Relaxed crystal structures

LiCrVF6 (P-31c), relaxed in PBE:
{"group": "P-31c", "cell": {"a": 5.056, "c": 9.07}, "sites": [["V", "2b", 0, 0, 0], ["Li", "2c", "1/3", "2/3", 0.25], ["Cr", "2d", "2/3", "1/3", 0.25], ["F", "12i", 0.3392, 0.0087, 0.1298]]}
